Relaxed structures from a DFT study of interstitial F in InGaZnO4 (P2/m)

They can include metastable forms and reference structures, such as a clean host or a free molecule. Learned potentials proposed many of the starting structures, and made any amorphous part.

A periodic cell (1 F, 24 Ga, 24 In, 96 O and 24 Zn atoms, net moment 1 μB), relaxed in HSE06:
169
Lattice="-6.6269 -7.6318 8.5523 -6.6422 7.5823 -8.6074 -3.3892 -9.5682 -8.6349" pbc="T T T"
O -9.991 -1.936 -14.975
Ga -8.41 -2.947 -14.689
O -13.35 -5.781 -12.875
O -6.715 -5.77 -12.817
O -8.402 -2.948 -12.784
O -10.008 -0.068 -12.801
O -10.004 -5.777 -12.733
O -11.664 -2.904 -12.72
O -8.306 2.813 -12.648
In -11.682 -4.832 -11.754
In -8.38 -4.84 -11.679
In -10.035 -1.975 -11.678
In -6.701 -1.973 -11.685
In -8.342 0.88 -11.682
O -11.712 -6.754 -10.749
O -6.73 -3.887 -10.684
O -8.372 -1.045 -10.689
O -8.382 -6.731 -10.585
O -10.036 -3.886 -10.577
Zn -11.642 -6.68 -8.771
Ga -6.837 -9.527 -8.66
Zn -3.568 -9.473 -8.655
Ga -14.989 -6.754 -8.661
Zn -5.066 -6.696 -8.696
Zn -6.693 -3.874 -8.697
Zn -8.352 -1.065 -8.707
F -6.467 5.777 -8.699
Ga -8.395 -6.703 -8.637
Ga -10.035 -3.876 -8.635
Ga -5.021 -1.051 -8.599
Ga -6.697 1.706 -8.621
Ga -8.225 4.767 -8.565
O -13.328 -7.675 -8.429
O -6.796 -7.665 -8.425
O -8.423 -4.834 -8.441
O -10.073 -2.007 -8.426
O -9.981 -7.635 -8.334
O -11.627 -4.785 -8.318
O -4.988 -4.774 -8.295
O -6.635 -1.944 -8.292
O -8.308 0.845 -8.282
O -6.756 3.494 -8.338
O -15.027 -6.768 -6.5
O -8.414 -6.718 -6.457
O -10.044 -3.896 -6.453
O -11.692 -1.041 -6.459
O -8.31 4.72 -6.455
O -6.826 -9.541 -6.366
O -3.399 -3.885 -6.433
O -5.038 -1.062 -6.432
O -6.698 1.739 -6.369
O -4.934 4.748 -6.359
O -13.402 -9.629 -6.327
O -9.977 -9.524 -6.338
O -11.597 -6.681 -6.339
O -4.975 -6.671 -6.333
O -13.251 -3.841 -6.348
O -6.617 -3.84 -6.331
O -8.27 -1.013 -6.308
O -9.905 1.893 -6.348
Ga -8.314 0.874 -6.15
Zn -11.656 -10.551 -6.106
Ga -8.377 -10.506 -6.141
Zn -5.108 -10.479 -6.122
Zn -13.316 -7.653 -6.114
Ga -9.995 -7.653 -6.142
Ga -3.36 -7.638 -6.131
Ga -11.641 -4.807 -6.142
Ga -5.001 -4.795 -6.115
Zn -9.996 -1.968 -6.063
Ga -6.647 -1.962 -6.14
Zn -4.979 0.878 -6.052
Zn -6.646 3.698 -6.103
Zn -6.71 -7.626 -6.047
Zn -8.341 -4.798 -6.043
Zn -3.33 -1.954 -6.023
O -8.386 -10.542 -4.199
O -9.993 -7.672 -4.201
O -11.65 -4.821 -4.201
O -5.001 -4.791 -4.173
O -13.294 -1.969 -4.195
O -6.643 -1.962 -4.194
O -8.332 0.897 -4.21
O -9.996 -13.382 -4.122
O -11.651 -10.538 -4.118
O -13.294 -7.693 -4.129
O -6.66 -7.62 -4.061
O -8.3 -4.787 -4.058
O -9.972 -1.947 -4.078
O -11.612 0.903 -4.101
O -4.961 0.931 -4.071
O -3.302 -1.923 -4.04
In -9.963 1.887 -3.162
In -11.676 -12.449 -3.121
In -8.355 -12.435 -3.104
In -10.01 -9.587 -3.092
In -6.696 -9.564 -3.117
In -11.648 -6.741 -3.113
In -8.332 -6.71 -3.061
In -5.012 -6.693 -3.057
In -13.291 -3.881 -3.064
In -9.973 -3.864 -3.073
In -11.65 -1.015 -3.082
In -8.3 -1.005 -3.141
In -4.992 -0.982 -3.075
In -6.649 1.873 -3.119
In -3.331 1.894 -3.073
In -6.651 -3.846 -3.047
In -3.329 -3.831 -3.025
In -1.674 -0.96 -3.018
O -11.708 -14.363 -2.13
O -6.705 -11.486 -2.115
O -8.359 -8.639 -2.09
O -10.013 -5.788 -2.078
O -3.361 -5.759 -2.052
O -11.618 -2.945 -2.072
O -6.684 -0.033 -2.102
O -8.333 -14.346 -1.996
O -10.013 -11.502 -1.985
O -11.662 -8.655 -1.99
O -5.027 -8.602 -1.958
O -13.302 -5.838 -2.006
O -5.01 -2.887 -2.05
O -9.945 -0.021 -2.026
O -3.361 0.01 -1.958
O -6.663 -5.742 -1.938
O -8.305 -2.868 -1.948
O -1.663 -2.864 -1.909
Ga -9.777 0.08 -0.188
Zn -6.684 -11.46 -0.131
Zn -8.323 -8.628 -0.107
Zn -9.969 -5.799 -0.097
Zn -3.324 -5.716 -0.066
Zn -11.637 -3.123 -0.074
Zn -4.958 -2.866 -0.062
Zn -6.625 0.015 -0.123
Ga -10.007 -11.506 -0.044
Ga -5.033 -8.604 -0.016
Ga -6.667 -5.748 0.001
Ga -8.303 -2.885 -0.011
O -8.388 -12.46 0.148
O -10.033 -9.629 0.151
O -11.682 -6.814 0.163
O -5.054 -6.724 0.194
O -6.695 -3.863 0.19
O -8.303 -0.98 0.208
O -9.967 -15.216 0.252
O -6.621 -9.538 0.287
O -8.258 -6.695 0.29
O -9.881 -3.852 0.284
O -3.241 -3.776 0.319
O -4.988 -0.921 0.32
O -1.936 -0.902 0.281
O -11.212 -0.728 0.562
O -6.695 -5.761 2.143
O -8.338 -2.905 2.127
O -8.252 -8.581 2.25
O -9.901 -5.727 2.234
O -4.915 -2.817 2.25
Ga -8.287 -6.698 2.446
Ga -9.937 -3.84 2.435
Ga -3.283 -3.789 2.408
Zn -8.319 -12.415 2.527
Ga -6.643 -9.547 2.462
Zn -4.983 -6.681 2.52
Zn -6.621 -3.822 2.525
O -8.301 -6.698 4.384
In -6.635 -5.724 5.504
O -6.659 -7.601 6.526

A periodic cell (1 F, 24 Ga, 24 In, 96 O and 24 Zn atoms, charge +1, net moment 2 μB), relaxed in HSE06:
169
Lattice="-6.6269 -7.6318 8.5523 -6.6422 7.5823 -8.6074 -3.3892 -9.5682 -8.6349" pbc="T T T"
O -9.969 -1.948 -14.946
Ga -8.359 -2.916 -14.757
O -13.38 -5.815 -12.802
O -6.75 -5.801 -12.773
O -8.366 -2.937 -12.816
O -9.993 -0.068 -12.78
O -10.013 -5.763 -12.714
O -11.655 -2.892 -12.667
O -8.279 2.8 -12.634
In -11.693 -4.833 -11.723
In -8.388 -4.828 -11.666
In -10.008 -1.968 -11.667
In -6.705 -1.981 -11.73
In -8.325 0.889 -11.631
O -11.705 -6.755 -10.714
O -6.718 -3.884 -10.691
O -8.344 -1.043 -10.666
O -8.388 -6.73 -10.562
O -10.021 -3.875 -10.564
Ga -13.345 -9.615 -8.66
Zn -11.682 -6.731 -8.731
Zn -5.037 -6.738 -8.68
Zn -6.707 -3.942 -8.71
Zn -8.321 -1 -8.683
Ga -6.749 -9.551 -8.629
Ga -14.999 -6.785 -8.648
Ga -8.387 -6.729 -8.618
Ga -10.029 -3.876 -8.624
Ga -11.66 -1.025 -8.604
O -13.382 -7.74 -8.453
Ga -6.698 1.964 -8.537
O -6.773 -7.684 -8.449
O -8.426 -4.857 -8.418
O -10.046 -1.999 -8.409
O -9.983 -7.641 -8.312
O -11.614 -4.809 -8.311
O -4.98 -4.799 -8.291
O -6.645 -2.025 -8.282
O -8.273 0.943 -8.284
O -6.936 3.864 -8.345
O -5.112 0.486 -8.187
O -13.383 -9.623 -6.495
O -6.764 -9.564 -6.461
O -15.022 -6.784 -6.483
O -8.389 -6.746 -6.46
O -11.689 -1.033 -6.465
O -6.681 1.878 -6.482
O -13.247 -3.853 -6.353
O -10.043 -3.896 -6.445
O -3.388 -3.905 -6.421
O -8.263 -0.958 -6.36
O -5.061 -1.009 -6.386
O -4.948 4.759 -6.361
O -9.945 -9.529 -6.326
O -11.603 -6.693 -6.34
O -4.967 -6.694 -6.334
O -6.61 -3.849 -6.305
O -9.913 1.916 -6.347
O -8.433 4.76 -6.334
Ga -11.638 -4.817 -6.15
Ga -6.675 -1.962 -6.175
Ga -8.296 0.938 -6.181
Zn -11.666 -10.492 -6.133
Ga -8.341 -10.504 -6.149
Zn -13.316 -7.683 -6.089
Ga -9.989 -7.653 -6.147
Ga -3.351 -7.653 -6.116
Zn -8.341 -4.817 -6.066
Ga -4.993 -4.815 -6.141
Zn -9.984 -1.956 -6.088
Zn -3.324 -1.958 -6.078
Zn -6.725 3.835 -6.076
Zn -5.065 -10.474 -6.044
Zn -6.69 -7.649 -6.03
Zn -4.992 0.94 -6.028
O -8.333 -10.529 -4.207
O -9.994 -7.657 -4.2
O -11.648 -4.821 -4.188
O -4.991 -4.818 -4.198
O -13.284 -1.977 -4.21
O -6.658 -1.938 -4.238
O -8.303 0.937 -4.237
O -10.009 -13.387 -4.12
O -11.643 -10.559 -4.149
O -13.281 -7.667 -4.099
O -8.319 -4.807 -4.078
O -9.965 -1.946 -4.098
O -3.329 -1.91 -4.099
O -11.598 0.905 -4.08
O -4.966 0.961 -4.07
O -6.653 -7.639 -4.049
In -9.983 -9.597 -3.162
In -6.64 -3.854 -3.159
In -8.308 -0.964 -3.172
In -11.673 -12.458 -3.113
In -8.358 -12.441 -3.09
In -6.68 -9.563 -3.053
In -11.635 -6.719 -3.092
In -8.32 -6.714 -3.054
In -13.293 -3.866 -3.051
In -9.991 -3.865 -3.104
In -3.343 -3.833 -3.091
In -11.626 -1.007 -3.077
In -4.996 -0.974 -3.1
In -1.683 -0.959 -3.083
In -9.962 1.861 -3.07
In -6.649 1.891 -3.084
In -4.999 -6.702 -3.047
In -3.334 1.881 -3.006
O -11.697 -14.369 -2.119
O -6.712 -11.491 -2.087
O -8.376 -8.643 -2.078
O -3.359 -5.738 -2.055
O -11.631 -2.911 -2.052
O -5.032 -2.886 -2.105
O -6.677 -0.042 -2.107
O -8.367 -14.354 -1.983
O -10.013 -11.497 -1.993
O -11.644 -8.685 -2.045
O -9.973 -5.784 -2.036
O -8.278 -2.869 -2.046
O -1.723 -2.839 -1.969
O -9.931 -0.056 -1.963
O -5.011 -8.596 -1.935
O -13.273 -5.801 -1.921
O -6.651 -5.713 -1.945
O -3.344 -0.022 -1.947
Ga -11.655 -8.892 -0.187
Ga -8.132 -2.778 -0.208
Ga -9.984 -11.562 -0.051
Zn -6.672 -11.48 -0.105
Zn -8.317 -8.644 -0.102
Zn -9.797 -5.71 -0.05
Zn -3.333 -5.71 -0.07
Zn -11.733 -2.879 -0.056
Zn -4.979 -2.837 -0.125
Zn -6.609 0.031 -0.13
Ga -6.623 -5.736 -0.011
F -11.541 -4.893 -0.04
Ga -1.813 -2.788 -0.036
O -8.376 -12.492 0.154
O -10.024 -9.692 0.181
O -5.036 -6.721 0.194
O -6.659 -3.832 0.219
O -8.294 -0.976 0.224
O -1.762 -0.94 0.211
O -9.96 -15.271 0.261
O -6.612 -9.547 0.291
O -8.197 -6.705 0.292
O -3.338 -3.77 0.319
O -11.563 -0.952 0.281
O -4.947 -0.919 0.305
O -9.575 -3.633 0.498
O -6.677 -5.759 2.141
O -8.246 -8.578 2.239
O -9.895 -5.725 2.185
O -8.38 -2.932 2.295
O -4.938 -2.808 2.295
Zn -8.306 -12.439 2.54
Ga -6.634 -9.556 2.454
Ga -8.268 -6.697 2.451
Zn -4.967 -6.683 2.543
Ga -10.01 -3.867 2.521
Zn -6.599 -3.844 2.534
Ga -3.339 -3.789 2.5
O -8.309 -6.682 4.378
In -6.633 -5.738 5.52
O -6.67 -7.657 6.509
Zn -6.645 -7.629 8.496

A periodic cell (1 F, 24 Ga, 24 In, 96 O and 24 Zn atoms, charge +2, net moment 3 μB), relaxed in HSE06:
169
Lattice="-6.6269 -7.6318 8.5523 -6.6422 7.5823 -8.6074 -3.3892 -9.5682 -8.6349" pbc="T T T"
O -9.943 -1.916 -14.91
O -13.383 -5.821 -12.799
O -6.711 -5.779 -12.813
O -8.342 -2.922 -12.798
O -10.005 -0.043 -12.775
O -10.013 -5.773 -12.712
O -11.651 -2.95 -12.733
O -8.339 2.794 -12.65
In -11.675 -4.845 -11.686
In -8.357 -4.831 -11.691
In -9.99 -1.987 -11.748
In -6.688 -1.96 -11.655
In -8.338 0.893 -11.621
O -11.698 -6.758 -10.702
O -6.718 -3.883 -10.68
O -8.385 -1.038 -10.663
O -8.365 -6.735 -10.58
O -10.014 -3.885 -10.579
Ga -11.666 -1.282 -8.785
Ga -8.15 4.825 -8.799
Ga -13.392 -9.562 -8.663
Zn -11.668 -6.76 -8.708
Zn -5.046 -6.7 -8.699
Zn -13.342 -3.964 -8.73
Zn -6.685 -3.869 -8.697
Zn -8.331 -1.028 -8.69
Ga -6.697 -9.565 -8.636
Ga -8.364 -6.753 -8.631
Ga -9.993 -3.951 -8.64
Ga -5.033 -1.005 -8.588
Zn -9.875 1.9 -8.615
Ga -6.65 1.866 -8.592
O -13.406 -7.706 -8.476
O -6.745 -7.7 -8.429
O -8.386 -4.879 -8.427
O -10.041 -2.08 -8.392
O -9.962 -7.663 -8.334
O -11.614 -4.82 -8.321
O -4.987 -4.779 -8.287
O -6.63 -1.939 -8.29
O -8.238 0.914 -8.286
O -6.681 3.778 -8.35
O -13.384 -9.602 -6.49
O -6.744 -9.582 -6.458
O -15.02 -6.772 -6.492
O -8.39 -6.759 -6.461
O -6.685 1.848 -6.452
O -9.956 -9.551 -6.378
O -11.602 -6.723 -6.373
O -10.026 -3.931 -6.443
O -3.41 -3.876 -6.416
O -11.701 -1.024 -6.39
O -5.056 -1.011 -6.444
O -9.918 1.891 -6.405
O -4.968 -6.666 -6.311
O -13.251 -3.879 -6.335
O -6.614 -3.828 -6.319
O -8.254 -0.968 -6.337
O -8.375 4.686 -6.25
O -4.918 4.797 -6.292
Ga -14.969 -10.528 -6.183
Ga -8.344 -10.507 -6.172
Ga -11.632 -4.845 -6.179
Zn -11.676 -10.505 -6.109
Zn -5.026 -10.44 -6.104
Zn -13.322 -7.679 -6.059
Ga -9.986 -7.672 -6.148
Zn -6.684 -7.643 -6.055
Ga -3.353 -7.622 -6.116
Zn -8.316 -4.833 -6.054
Ga -5.007 -4.792 -6.13
Zn -9.95 -1.988 -6.121
Ga -6.642 -1.949 -6.141
Zn -3.364 -1.94 -6.052
Ga -8.282 0.915 -6.149
Zn -6.578 3.756 -6.052
Zn -4.987 0.913 -6.039
O -13.288 -1.966 -4.267
O -8.359 -10.551 -4.239
O -9.992 -7.678 -4.204
O -11.637 -4.853 -4.233
O -5.015 -4.797 -4.156
O -6.644 -1.951 -4.19
O -8.32 0.94 -4.219
O -9.986 -13.381 -4.107
O -11.647 -10.529 -4.128
O -13.295 -7.665 -4.079
O -6.652 -7.628 -4.061
O -8.273 -4.814 -4.061
O -9.969 -1.936 -4.139
O -3.346 -1.926 -4.059
O -11.601 0.937 -4.082
O -4.963 0.934 -4.056
In -6.7 -9.585 -3.159
In -13.279 -3.884 -3.192
In -9.99 -3.87 -3.159
In -8.315 -0.97 -3.158
In -11.677 -12.443 -3.127
In -8.368 -12.433 -3.058
In -10.006 -9.581 -3.106
In -11.643 -6.733 -3.073
In -5.008 -6.692 -3.059
In -6.651 -3.845 -3.065
In -3.363 -3.841 -3.069
In -11.631 -1.003 -3.121
In -6.639 1.876 -3.065
In -3.325 1.89 -3.053
In -8.329 -6.719 -3.047
In -4.995 -0.977 -3.041
In -9.965 1.86 -3.027
O -11.701 -14.362 -2.133
O -6.702 -11.481 -2.105
O -8.342 -8.656 -2.093
O -10 -5.757 -2.086
O -11.659 -2.921 -2.138
O -6.689 -0.05 -2.08
O -8.373 -14.34 -1.972
O -10.017 -11.479 -1.988
O -5.015 -8.658 -2.026
O -11.65 -8.638 -1.978
O -3.367 -5.751 -1.987
O -13.296 -5.738 -1.972
O -8.345 -2.869 -2.031
O -5.019 -2.888 -1.995
O -1.647 -2.844 -2.025
O -9.968 -0.056 -1.98
O -6.659 -5.756 -1.857
O -3.294 -0.027 -1.937
Zn -11.638 -2.862 -0.16
Ga -8.525 -2.768 -0.175
Zn -8.331 -8.639 -0.114
Zn -9.976 -5.747 -0.104
Zn -6.646 -0.018 -0.097
Ga -8.379 -14.333 -0.027
Ga -10.026 -11.485 -0.044
F -5.018 -4.804 0.03
Zn -4.882 -2.813 -0.013
O -11.684 -6.752 0.149
Ga -6.669 -5.783 0.073
O -8.421 -12.46 0.155
O -10.049 -9.612 0.168
O -8.405 -0.962 0.194
O -9.978 -15.247 0.264
O -6.636 -9.624 0.311
O -8.285 -6.702 0.306
O -9.983 -3.787 0.291
O -1.664 -0.957 0.263
O -11.579 -0.945 0.275
O -4.915 -0.901 0.311
O -5.106 -7.122 0.393
O -7.051 -3.719 0.373
O -2.959 -3.602 0.515
O -6.68 -5.751 2.097
O -8.268 -8.581 2.239
O -9.912 -5.708 2.212
O -8.332 -2.917 2.206
O -4.926 -2.84 2.204
Ga -6.682 -9.579 2.404
Ga -8.304 -6.692 2.412
Ga -9.963 -3.841 2.437
Zn -8.339 -12.428 2.521
Zn -4.979 -6.665 2.577
Zn -6.625 -3.823 2.58
Ga -3.365 -3.841 2.556
O -8.294 -6.669 4.347
In -8.303 -8.574 5.403
In -6.637 -5.726 5.53
O -6.673 -7.662 6.481
Zn -6.605 -7.576 8.46

A periodic cell (1 F, 24 Ga, 24 In, 96 O and 24 Zn atoms, charge +1, net moment 2 μB), relaxed in HSE06:
169
Lattice="-6.6269 -7.6318 8.5523 -6.6422 7.5823 -8.6074 -3.3892 -9.5682 -8.6349" pbc="T T T"
O -9.952 -1.92 -14.911
Ga -8.35 -2.895 -14.721
O -13.385 -5.823 -12.802
O -6.718 -5.778 -12.81
O -8.355 -2.917 -12.783
O -10.013 -0.053 -12.76
O -10.015 -5.775 -12.714
O -11.653 -2.948 -12.713
O -8.336 2.797 -12.647
In -11.68 -4.849 -11.69
In -8.362 -4.83 -11.689
In -10.006 -1.987 -11.693
In -6.692 -1.958 -11.652
In -8.342 0.894 -11.624
O -11.708 -6.767 -10.709
O -6.716 -3.884 -10.678
O -8.373 -1.033 -10.654
O -8.367 -6.738 -10.58
O -10.013 -3.904 -10.573
Ga -8.148 4.828 -8.776
Ga -13.398 -9.557 -8.668
Zn -11.673 -6.754 -8.718
Zn -5.039 -6.696 -8.705
Zn -13.336 -3.946 -8.719
Zn -6.685 -3.87 -8.694
Zn -8.333 -1.032 -8.676
Ga -6.688 -9.549 -8.633
Ga -8.363 -6.747 -8.63
Ga -9.999 -3.938 -8.629
Ga -11.666 -1.197 -8.646
Ga -5.032 -1 -8.582
Zn -10.019 1.735 -8.623
Ga -6.671 1.863 -8.586
O -13.409 -7.702 -8.464
O -6.741 -7.687 -8.434
O -8.385 -4.876 -8.426
O -10.029 -2.073 -8.407
O -6.677 3.776 -8.352
O -9.965 -7.652 -8.329
O -11.615 -4.823 -8.318
O -4.986 -4.778 -8.288
O -6.625 -1.939 -8.285
O -8.262 0.916 -8.286
O -13.39 -9.604 -6.477
O -6.738 -9.576 -6.455
O -15.03 -6.777 -6.48
O -8.383 -6.765 -6.455
O -6.695 1.847 -6.456
O -9.955 -9.548 -6.366
O -11.603 -6.726 -6.364
O -10.022 -3.95 -6.446
O -3.41 -3.875 -6.416
O -11.682 -1.148 -6.39
O -5.053 -1.009 -6.438
O -9.933 1.878 -6.395
O -4.967 -6.667 -6.311
O -13.257 -3.899 -6.334
O -6.61 -3.828 -6.315
O -8.258 -0.973 -6.332
O -8.387 4.687 -6.279
O -4.926 4.799 -6.285
Ga -11.633 -4.847 -6.171
Ga -8.298 0.914 -6.159
Zn -11.678 -10.506 -6.101
Ga -8.338 -10.497 -6.146
Zn -5.032 -10.458 -6.083
Zn -13.326 -7.678 -6.059
Ga -9.985 -7.669 -6.141
Ga -3.359 -7.629 -6.095
Zn -8.312 -4.836 -6.051
Ga -5.004 -4.794 -6.113
Zn -9.96 -2.01 -6.086
Ga -6.644 -1.946 -6.139
Zn -3.35 -1.935 -6.053
Zn -4.986 0.921 -6.051
Zn -6.603 3.764 -6.058
Zn -6.677 -7.644 -6.03
O -8.35 -10.536 -4.218
O -9.991 -7.672 -4.198
O -11.637 -4.85 -4.222
O -5.013 -4.803 -4.151
O -13.314 -1.986 -4.232
O -6.645 -1.947 -4.19
O -8.316 0.935 -4.222
O -9.987 -13.376 -4.118
O -11.646 -10.52 -4.117
O -13.294 -7.662 -4.077
O -8.28 -4.808 -4.061
O -9.944 -1.951 -4.101
O -3.34 -1.923 -4.062
O -11.602 0.915 -4.117
O -4.962 0.941 -4.065
O -6.646 -7.632 -4.042
In -13.285 -3.887 -3.169
In -11.675 -12.442 -3.132
In -8.368 -12.433 -3.064
In -10.003 -9.576 -3.096
In -6.685 -9.58 -3.1
In -11.644 -6.73 -3.067
In -9.986 -3.871 -3.135
In -6.646 -3.841 -3.065
In -3.364 -3.838 -3.062
In -11.633 -1.01 -3.142
In -8.312 -0.97 -3.142
In -4.993 -0.968 -3.056
In -9.974 1.851 -3.06
In -6.642 1.878 -3.072
In -3.321 1.893 -3.055
In -8.325 -6.712 -3.043
In -5.01 -6.707 -3.002
O -11.692 -14.362 -2.141
O -6.708 -11.499 -2.097
O -8.352 -8.645 -2.081
O -10.001 -5.759 -2.074
O -11.661 -2.919 -2.128
O -6.686 -0.042 -2.079
O -8.374 -14.348 -1.984
O -10.016 -11.48 -1.985
O -5.018 -8.676 -1.974
O -11.65 -8.634 -1.972
O -13.298 -5.744 -1.966
O -3.357 -5.738 -2.005
O -8.331 -2.868 -2.011
O -5.016 -2.856 -2.011
O -1.659 -2.845 -2.003
O -9.973 -0.048 -1.979
O -6.675 -5.724 -1.885
O -3.294 -0.017 -1.939
Zn -11.638 -2.858 -0.154
Ga -8.52 -2.763 -0.157
Zn -8.324 -8.635 -0.098
Zn -9.958 -5.748 -0.091
Zn -6.653 -0.005 -0.096
Ga -8.383 -14.332 -0.037
Ga -10.024 -11.485 -0.039
Ga -6.583 -5.838 0.047
F -5.025 -4.671 -0.019
Zn -4.871 -2.748 -0.02
O -8.421 -12.463 0.154
O -10.049 -9.611 0.173
O -5.062 -6.99 0.236
O -11.688 -6.747 0.156
O -8.408 -0.949 0.196
O -9.976 -15.245 0.262
O -6.648 -9.614 0.307
O -8.255 -6.694 0.3
O -9.984 -3.782 0.295
O -11.58 -0.941 0.279
O -4.916 -0.863 0.313
O -1.663 -0.944 0.253
O -7.052 -3.698 0.415
O -2.965 -3.578 0.538
O -6.656 -5.765 2.098
O -9.902 -5.706 2.205
O -8.342 -2.909 2.219
O -4.924 -2.819 2.224
O -8.252 -8.583 2.251
Ga -6.656 -9.595 2.435
Ga -8.282 -6.69 2.398
Ga -9.964 -3.836 2.439
Zn -8.341 -12.433 2.527
Zn -4.981 -6.785 2.499
Ga -3.369 -3.849 2.548
Zn -6.622 -3.832 2.56
O -8.297 -6.668 4.342
In -8.304 -8.574 5.414
In -6.631 -5.732 5.498
O -6.666 -7.656 6.477
Zn -6.603 -7.572 8.455

The perfect supercell (24 Ga, 24 In, 96 O and 24 Zn atoms), relaxed in DD-r2SCAN:
168
Lattice="-6.6269 -7.6318 8.5523 -6.6422 7.5823 -8.6074 -3.3892 -9.5682 -8.6349" pbc="T T T"
O -9.956 -1.943 -14.943
Ga -8.348 -2.917 -14.738
O -13.346 -5.802 -12.825
O -6.711 -5.777 -12.797
O -8.359 -2.923 -12.797
O -10.007 -0.069 -12.797
O -10.003 -5.775 -12.688
O -11.651 -2.921 -12.688
O -8.312 2.813 -12.661
In -11.677 -4.839 -11.694
In -8.36 -4.827 -11.681
In -10.008 -1.972 -11.681
In -6.691 -1.96 -11.667
In -8.339 0.894 -11.667
O -11.704 -6.758 -10.701
O -6.718 -3.879 -10.673
O -8.365 -1.024 -10.673
O -8.361 -6.731 -10.564
O -10.009 -3.876 -10.564
Ga -13.359 -9.616 -8.65
Zn -11.676 -6.741 -8.713
Zn -5.042 -6.717 -8.685
Zn -6.69 -3.862 -8.685
Zn -8.338 -1.008 -8.685
Ga -6.724 -9.591 -8.623
Ga -8.372 -6.737 -8.623
Ga -10.02 -3.882 -8.623
Ga -5.033 -1.003 -8.595
Ga -6.681 1.851 -8.595
O -13.398 -7.736 -8.446
O -6.764 -7.711 -8.418
O -8.412 -4.857 -8.418
O -10.06 -2.002 -8.418
O -6.721 3.731 -8.391
O -9.967 -7.657 -8.325
O -11.615 -4.803 -8.325
O -4.98 -4.778 -8.297
O -6.628 -1.924 -8.297
O -8.276 0.93 -8.297
O -13.38 -9.628 -6.484
O -6.746 -9.603 -6.457
O -15.028 -6.774 -6.484
O -8.394 -6.749 -6.457
O -10.042 -3.895 -6.457
O -11.69 -1.04 -6.457
O -9.949 -9.55 -6.363
O -11.597 -6.695 -6.363
O -3.407 -3.87 -6.429
O -13.245 -3.841 -6.363
O -5.055 -1.016 -6.429
O -6.703 1.839 -6.429
O -8.351 4.693 -6.429
O -4.962 -6.671 -6.336
O -6.61 -3.816 -6.336
O -8.258 -0.962 -6.336
O -9.906 1.892 -6.336
O -4.919 4.771 -6.308
Ga -8.341 -10.524 -6.159
Ga -9.989 -7.67 -6.159
Ga -11.636 -4.815 -6.159
Zn -11.671 -10.544 -6.096
Zn -5.036 -10.519 -6.069
Zn -13.319 -7.69 -6.096
Zn -6.684 -7.665 -6.069
Ga -3.354 -7.645 -6.131
Zn -8.332 -4.81 -6.069
Ga -5.002 -4.791 -6.131
Zn -9.98 -1.956 -6.069
Ga -6.65 -1.936 -6.131
Ga -8.298 0.918 -6.131
Zn -3.345 -1.931 -6.041
Zn -4.993 0.923 -6.041
Zn -6.641 3.777 -6.041
O -8.351 -10.53 -4.218
O -9.999 -7.676 -4.218
O -11.647 -4.821 -4.218
O -5.012 -4.797 -4.19
O -13.295 -1.967 -4.218
O -6.66 -1.942 -4.19
O -8.308 0.912 -4.19
O -9.995 -13.382 -4.108
O -11.643 -10.528 -4.108
O -13.291 -7.673 -4.108
O -6.656 -7.649 -4.081
O -8.304 -4.794 -4.081
O -9.952 -1.94 -4.081
O -3.318 -1.915 -4.053
O -11.6 0.914 -4.081
O -4.966 0.939 -4.053
In -11.67 -12.446 -3.114
In -8.352 -12.434 -3.101
In -10 -9.579 -3.101
In -6.683 -9.567 -3.087
In -11.648 -6.725 -3.101
In -8.331 -6.713 -3.087
In -5.014 -6.7 -3.073
In -13.296 -3.871 -3.101
In -9.979 -3.858 -3.087
In -6.662 -3.846 -3.073
In -3.344 -3.834 -3.059
In -11.627 -1.004 -3.087
In -8.31 -0.992 -3.073
In -4.992 -0.979 -3.059
In -9.958 1.862 -3.073
In -6.64 1.875 -3.059
In -1.675 -0.967 -3.046
In -3.323 1.887 -3.046
O -11.697 -14.365 -2.121
O -6.71 -11.486 -2.093
O -8.358 -8.631 -2.093
O -10.006 -5.777 -2.093
O -3.371 -5.752 -2.066
O -11.654 -2.923 -2.093
O -5.019 -2.898 -2.066
O -6.667 -0.044 -2.066
O -8.354 -14.338 -1.984
O -10.002 -11.483 -1.984
O -11.65 -8.629 -1.984
O -5.015 -8.604 -1.956
O -13.297 -5.775 -1.984
O -6.663 -5.75 -1.956
O -8.311 -2.896 -1.956
O -9.959 -0.041 -1.956
O -1.676 -2.871 -1.929
O -3.324 -0.017 -1.929
Zn -6.682 -11.469 -0.105
Zn -8.33 -8.615 -0.105
Zn -9.978 -5.761 -0.105
Zn -3.343 -5.736 -0.078
Zn -11.626 -2.907 -0.105
Zn -4.991 -2.882 -0.078
Zn -6.639 -0.027 -0.078
Ga -8.364 -14.344 -0.043
Ga -10.012 -11.489 -0.043
Ga -5.026 -8.61 -0.015
Ga -6.674 -5.756 -0.015
Ga -8.321 -2.902 -0.015
Ga -1.687 -2.877 0.012
O -8.404 -12.464 0.162
O -10.052 -9.609 0.162
O -11.7 -6.755 0.162
O -5.065 -6.73 0.189
O -6.713 -3.876 0.189
O -8.361 -1.022 0.189
O -1.727 -0.997 0.217
O -9.959 -15.264 0.255
O -6.62 -9.531 0.283
O -8.268 -6.677 0.283
O -9.916 -3.822 0.283
O -3.282 -3.798 0.31
O -11.564 -0.968 0.283
O -4.93 -0.943 0.31
O -8.25 -8.569 2.244
O -6.695 -5.768 2.151
O -9.898 -5.715 2.244
O -8.343 -2.914 2.151
O -4.912 -2.836 2.272
Ga -6.642 -9.543 2.449
Ga -8.29 -6.689 2.449
Ga -9.938 -3.835 2.449
Zn -8.324 -12.418 2.511
Zn -4.986 -6.684 2.539
Zn -6.634 -3.83 2.539
Ga -3.303 -3.81 2.476
O -8.301 -6.695 4.39
In -6.633 -5.732 5.52
O -6.659 -7.651 6.514
Zn -6.632 -7.634 8.502
